Relaxed structures from a DFT study of the reaction O-H* + SiH2I2 → O-SiH2I* + HI (first ligand exchange) on α-cristobalite SiO2(101) with 4.9 single silanols per nm²

They can include metastable forms and reference structures, such as a clean host or a free molecule. Learned potentials proposed many of the starting structures, and made any amorphous part.

A slab (H17IO64Si33), relaxed in r2SCAN+rVV10 with the first 40 atoms held:
115
Lattice="12.8567 0 0 -2.0524 12.6918 0 0 0 25" pbc="T T F"
H 7.08 2.814 6
H 3.353 5.987 6
H -0.375 9.16 6
H 8.755 12.333 6
H 1.73 0.184 6.474
H 10.859 3.357 6.474
H 7.132 6.53 6.474
H 3.405 9.703 6.474
O 5.86 1.102 7.332
O 2.133 4.275 7.332
O 11.262 7.448 7.332
O 7.535 10.621 7.332
Si 6.589 2.542 7.355
Si 2.862 5.715 7.355
Si -0.866 8.888 7.355
Si 8.264 12.061 7.355
Si 2.254 0.294 7.843
O 9.266 0.518 7.774
Si 11.383 3.467 7.843
O 5.539 3.691 7.774
Si 7.656 6.64 7.843
O 1.812 6.864 7.774
Si 3.929 9.813 7.843
O 10.942 10.037 7.774
O 0 2.816 7.898
O 9.129 5.989 7.898
O 5.402 9.162 7.898
O 1.675 12.335 7.898
Si 5.232 0.017 8.345
O 2.383 1.84 8.29
Si 1.505 3.19 8.345
O 11.512 5.013 8.29
Si 10.634 6.363 8.345
O 7.785 8.186 8.29
Si 6.907 9.536 8.345
O 4.058 11.358 8.29
O 7.806 2.577 8.414
O 4.078 5.75 8.414
O 0.351 8.923 8.414
O 9.48 12.096 8.414
Si 9.109 1.721 8.85
Si 10.774 11.237 8.848
O 10.408 2.678 8.863
Si 5.378 4.892 8.852
O 6.679 5.848 8.863
Si 1.651 8.065 8.855
O 2.952 9.022 8.864
O -0.774 12.187 8.866
O 5.245 0.634 9.84
O 1.531 3.833 9.823
O 10.669 7.016 9.818
O 6.92 10.171 9.827
O 5.195 4.305 10.346
O 10.524 10.655 10.332
O 8.944 1.15 10.351
O 1.467 7.5 10.358
O 0.128 2.139 11.248
O 9.202 5.353 11.211
Si 4.603 0.411 11.303
Si 0.878 3.574 11.27
Si 9.993 6.764 11.254
O 5.461 8.549 11.29
Si 6.267 9.952 11.283
O 1.751 11.693 11.301
O 3.603 1.63 11.647
O -0.159 4.765 11.611
O 8.975 7.967 11.594
O 5.279 11.185 11.612
Si 11.049 10.832 11.85
Si 9.441 1.384 11.875
Si 5.687 4.533 11.874
Si 1.937 7.69 11.897
O -0.343 10.169 11.984
O 10.903 0.758 12.134
O 7.159 3.919 12.117
O 3.411 7.087 12.141
O 9.562 2.953 12.236
O 5.803 6.105 12.217
O -1.647 12.389 12.242
O 2.029 9.251 12.312
O 5.77 0.421 12.425
Si 12.46 1.093 12.378
O 2.043 3.617 12.39
Si 8.701 4.312 12.354
O 11.151 6.766 12.384
Si 4.957 7.468 12.396
O 7.444 9.964 12.391
Si 1.165 10.614 12.351
Si -0.389 5.899 12.745
O 8.376 0.636 12.829
Si 3.368 2.773 12.774
O 4.644 3.764 12.841
O 0.887 6.888 12.834
Si 8.745 9.08 12.75
O 10.03 10.061 12.843
Si 5.079 12.307 12.759
O -0.152 1.747 13.848
O 8.921 5.005 13.815
O 1.276 11.354 13.796
O 5.158 8.074 13.889
H 0.758 1.719 14.174
O 2.998 2.12 14.214
H 9.818 4.944 14.17
O -0.751 5.202 14.172
H 6.071 8.16 14.194
O 8.396 8.348 14.162
O 4.955 11.58 14.19
H 8.726 7.452 14.291
H -0.309 4.375 14.392
H 3.6 1.481 14.618
H 1.005 10.884 14.587
H 3.241 10.004 15.269
Si 4.247 11.045 15.535
H 5.283 10.596 16.482
I 5.122 0.227 16.634

A slab (H17IO64Si33), relaxed in r2SCAN+rVV10 with the first 40 atoms held:
115
Lattice="12.8567 0 0 -2.0524 12.6918 0 0 0 25" pbc="T T F"
H 7.08 2.814 6
H 3.353 5.987 6
H -0.375 9.16 6
H 8.755 12.333 6
H 1.73 0.184 6.474
H 10.859 3.357 6.474
H 7.132 6.53 6.474
H 3.405 9.703 6.474
O 5.86 1.102 7.332
O 2.133 4.275 7.332
O 11.262 7.448 7.332
O 7.535 10.621 7.332
Si 6.589 2.542 7.355
Si 2.862 5.715 7.355
Si -0.866 8.888 7.355
Si 8.264 12.061 7.355
Si 2.254 0.295 7.843
O 9.267 0.518 7.774
Si 11.383 3.467 7.843
O 5.539 3.691 7.774
Si 7.656 6.64 7.843
O 1.812 6.864 7.774
Si 3.929 9.813 7.843
O 10.941 10.037 7.774
O 0 2.816 7.898
O 9.129 5.989 7.898
O 5.402 9.162 7.898
O 1.675 12.335 7.898
Si 5.232 0.017 8.345
O 2.383 1.84 8.29
Si 1.505 3.19 8.345
O 11.512 5.013 8.29
Si 10.634 6.363 8.345
O 7.785 8.186 8.29
Si 6.907 9.536 8.345
O 4.058 11.358 8.29
O 7.806 2.577 8.414
O 4.078 5.75 8.414
O 0.351 8.923 8.414
O 9.481 12.096 8.414
Si 10.777 11.238 8.846
Si 9.109 1.721 8.85
O 10.409 2.677 8.862
Si 5.377 4.892 8.852
O 6.679 5.848 8.865
Si 1.646 8.064 8.85
O 2.953 9.016 8.866
O -0.772 12.188 8.865
O 5.255 0.632 9.84
O 1.552 3.841 9.817
O 10.67 7.014 9.818
O 6.923 10.136 9.844
O 1.412 7.491 10.342
O 10.543 10.663 10.333
O 8.945 1.154 10.353
O 5.187 4.317 10.351
O 0.17 2.106 11.204
O 9.23 5.334 11.213
Si 4.645 0.371 11.31
Si 0.906 3.546 11.259
Si 10.018 6.748 11.265
Si 6.321 9.916 11.325
O 1.843 11.628 11.303
O 5.489 8.525 11.353
O -0.151 4.712 11.614
O 9.001 7.942 11.631
O 3.611 1.556 11.675
O 5.333 11.149 11.662
Si 11.095 10.834 11.842
Si 9.468 1.377 11.872
Si 5.692 4.5 11.879
Si 1.933 7.631 11.866
O -0.295 10.167 11.949
O 3.408 6.993 11.991
O 10.936 0.751 12.096
O 7.173 3.895 12.08
O 9.582 2.942 12.248
O -1.6 12.39 12.25
Si 12.49 1.085 12.35
Si 8.71 4.297 12.348
O 5.789 6.059 12.299
O 2.052 9.178 12.324
Si 1.218 10.563 12.346
O 5.825 0.411 12.417
O 2.071 3.578 12.377
O 11.192 6.733 12.377
Si 4.919 7.419 12.379
O 7.505 9.918 12.419
O 8.425 0.62 12.842
Si 3.382 2.72 12.78
O 4.668 3.699 12.842
Si -0.37 5.845 12.751
O 0.921 6.819 12.835
Si 8.826 9.061 12.797
O 10.087 10.074 12.84
Si 5.125 12.295 12.781
O -0.143 1.784 13.807
O 8.868 4.992 13.813
O 1.33 11.298 13.793
O 5.03 8.079 13.861
H 0.758 1.741 14.156
O 2.998 2.094 14.228
H 9.765 5.019 14.174
O -0.722 5.135 14.172
O 8.697 8.365 14.249
O 4.982 11.609 14.23
H -0.41 4.232 14.299
H 8.484 7.427 14.273
H 3.582 1.438 14.632
H 4.931 7.499 14.618
H 1.04 10.834 14.58
H 3.31 9.999 15.316
Si 4.291 11.068 15.576
H 5.328 10.649 16.534
I 5.102 0.215 16.664
